Relaxed structures: Pm-3m LaPd3(111) on P63/mmc InSe(0001)

3 cells of LaPd3(111) on 7 of InSe(0001), with [11-2] along [5-4-10]; the film is strained by +3.9% and +3.9% in the plane and −3.4% along its normal. The learned potential PET-MAD placed the film on the substrate, for up to three pairs of terminations. DFT then relaxed up to 6 Å on each side of the interface, with the rest of the substrate held and the rest of the film rigid, and the same atoms of each slab alone.

The interface (42 In, 15 La, 45 Pd and 42 Se atoms), relaxed in r2SCAN+rVV10:
144
Lattice="-2.0128 10.4589 0 -8.0513 -6.9726 0 0 0 48" pbc="T T F"
Se -8.045 -4.643 6.933
Se -6.032 -1.156 6.933
Se -2.006 -1.156 6.933
Se -8.045 2.33 6.933
Se -4.019 2.33 6.933
Se -6.032 5.816 6.933
Se -2.006 5.816 6.933
In -8.045 -2.317 8.203
In -4.02 -2.317 8.203
In -6.033 1.17 8.203
In -2.007 1.17 8.203
In -8.045 4.656 8.203
In -4.02 4.656 8.203
In -2.007 8.142 8.203
In -8.051 -2.324 11.001
In -4.026 -2.324 11.001
In -6.038 1.162 11.001
In -2.013 1.162 11.001
In -8.051 4.648 11.001
In -4.026 4.648 11.001
In -2.013 8.135 11.001
Se -8.051 -4.648 12.268
Se -6.038 -1.162 12.268
Se -2.013 -1.162 12.268
Se -8.051 2.324 12.268
Se -4.026 2.324 12.268
Se -6.038 5.811 12.268
Se -2.013 5.811 12.268
Se -8.051 -2.324 15.397
Se -4.026 -2.324 15.397
Se -6.038 1.162 15.397
Se -2.013 1.162 15.397
Se -8.051 4.648 15.397
Se -4.026 4.648 15.397
Se -2.013 8.135 15.397
In -8.051 -4.648 16.665
In -6.038 -1.162 16.665
In -2.013 -1.162 16.665
In -8.051 2.324 16.665
In -4.026 2.324 16.665
In -6.038 5.811 16.665
In -2.013 5.811 16.665
In -8.051 -4.648 19.456
In -6.038 -1.162 19.456
In -2.013 -1.162 19.456
In -8.051 2.324 19.456
In -4.026 2.324 19.456
In -6.038 5.811 19.456
In -2.013 5.811 19.456
Se -8.051 -2.324 20.724
Se -4.026 -2.324 20.724
Se -6.038 1.162 20.724
Se -2.013 1.162 20.724
Se -8.051 4.648 20.724
Se -4.026 4.648 20.724
Se -2.013 8.135 20.724
Se -8.051 -4.648 23.852
Se -6.038 -1.162 23.852
Se -2.013 -1.162 23.852
Se -8.051 2.324 23.852
Se -4.026 2.324 23.852
Se -6.038 5.811 23.852
Se -2.013 5.811 23.852
In -4.022 -2.315 25.042
In -6.014 1.158 25.046
In -4.019 4.644 25.087
In -2.036 8.111 25.061
In -8.056 -2.333 25.225
In -8.064 4.68 25.154
In -2.007 1.17 25.254
In -3.955 -2.277 27.83
In -5.902 1.011 27.818
In -3.869 4.513 27.903
In -2.173 8.069 27.852
In -6.358 -5.386 27.964
In -8.196 -2.787 28.102
In -1.53 1.478 28.122
Se -8.043 2.398 28.626
Se -5.883 5.8 29.112
Se -6.066 -1.24 29.239
Se -2.013 -1.096 29.291
Se -4.081 2.237 29.378
Se -2.014 5.882 29.439
Se -6.874 -4.841 30.736
La -4.061 -2.437 31.517
La -1.953 3.344 31.487
La -8.082 2.28 31.609
Pd -6.609 5.014 31.645
Pd -3.945 5.68 31.628
Pd -7.169 -2.565 31.656
Pd -9.069 -0.571 31.717
Pd -6.171 -0.04 31.664
Pd -3.197 0.439 31.677
Pd -5.026 2.786 31.682
Pd -3.109 8.564 31.681
Pd -0.494 0.716 31.751
La -6.75 -4.754 33.894
Pd -8.807 -2.454 33.934
Pd -5.676 -1.856 33.939
Pd -2.734 -1.259 33.918
Pd -6.738 3.379 33.939
Pd -3.694 3.963 33.895
Pd -5.73 6.362 33.934
Pd -7.76 0.503 33.95
La -4.751 1.054 34.011
Pd -1.775 1.744 33.964
Pd -9.724 2.745 33.974
La -2.741 6.855 34.011
Pd -8.421 -4.166 36.264
Pd -5.401 -3.584 36.262
La -7.415 -1.261 36.264
Pd -4.396 -0.682 36.262
La -1.377 -0.099 36.264
Pd -9.427 1.064 36.262
Pd -6.408 1.644 36.264
Pd -3.388 2.226 36.262
Pd -8.422 3.966 36.262
La -5.403 4.549 36.264
Pd -2.383 5.128 36.262
Pd -4.396 7.455 36.264
Pd -8.03 -5.855 38.574
Pd -7.066 -3.071 38.575
La -4.063 -2.421 38.592
Pd -9.159 -0.655 38.576
Pd -6.017 -0.045 38.574
Pd -3.121 0.507 38.576
La -8.089 2.228 38.592
Pd -5.053 2.739 38.575
La -2.05 3.39 38.592
Pd -7.147 5.155 38.576
Pd -4.005 5.766 38.574
Pd -3.04 8.55 38.575
Pd -8.716 -2.384 40.803
Pd -5.793 -1.814 40.803
Pd -2.678 -1.222 40.803
Pd -7.739 0.438 40.801
Pd -1.701 1.6 40.801
Pd -9.819 2.834 40.803
Pd -6.703 3.426 40.803
Pd -3.781 3.996 40.803
Pd -5.726 6.248 40.801
La -6.744 -4.736 40.971
La -4.731 1.074 40.971
La -2.718 6.885 40.971

The strained slab of Pm-3m LaPd3(111) alone (15 La and 45 Pd atoms), relaxed in r2SCAN+rVV10:
60
Lattice="-2.0128 10.4589 0 -8.0513 -6.9726 0 0 0 23.04" pbc="T T F"
La -4.008 -2.408 6.786
La -8.034 2.241 6.786
La -1.996 3.403 6.786
Pd -8.113 -5.961 6.996
Pd -7.05 -2.89 6.996
Pd -8.977 -0.688 6.99
Pd -6.1 -0.151 6.996
Pd -2.938 0.474 6.99
Pd -5.037 2.921 6.996
Pd -6.964 5.122 6.99
Pd -4.087 5.66 6.996
Pd -3.024 8.731 6.996
La -6.709 -4.727 9.185
Pd -8.771 -2.445 9.203
Pd -5.631 -1.847 9.205
Pd -2.733 -1.283 9.203
Pd -7.728 0.565 9.203
La -4.696 1.083 9.185
Pd -1.69 1.727 9.203
Pd -9.657 2.801 9.205
Pd -6.758 3.365 9.203
Pd -3.618 3.963 9.205
Pd -5.716 6.376 9.203
La -2.683 6.894 9.185
Pd -8.382 -4.149 11.521
Pd -5.362 -3.567 11.52
La -7.376 -1.244 11.521
Pd -4.357 -0.665 11.52
La -1.338 -0.081 11.521
Pd -9.387 1.081 11.52
Pd -6.369 1.662 11.521
Pd -3.349 2.244 11.52
Pd -8.383 3.983 11.52
La -5.363 4.567 11.521
Pd -2.344 5.145 11.52
Pd -4.356 7.472 11.521
Pd -7.991 -5.838 13.832
Pd -7.027 -3.054 13.833
La -4.024 -2.403 13.849
Pd -9.12 -0.638 13.834
Pd -5.978 -0.027 13.832
Pd -3.082 0.524 13.834
La -8.049 2.245 13.849
Pd -5.014 2.757 13.833
La -2.011 3.407 13.849
Pd -7.107 5.173 13.834
Pd -3.965 5.783 13.832
Pd -3.001 8.567 13.833
Pd -8.677 -2.367 16.061
Pd -5.754 -1.797 16.06
Pd -2.638 -1.205 16.061
Pd -7.7 0.455 16.058
Pd -1.661 1.617 16.058
Pd -9.78 2.852 16.06
Pd -6.664 3.444 16.061
Pd -3.741 4.014 16.06
Pd -5.687 6.266 16.058
La -6.705 -4.719 16.228
La -4.692 1.091 16.228
La -2.679 6.902 16.228
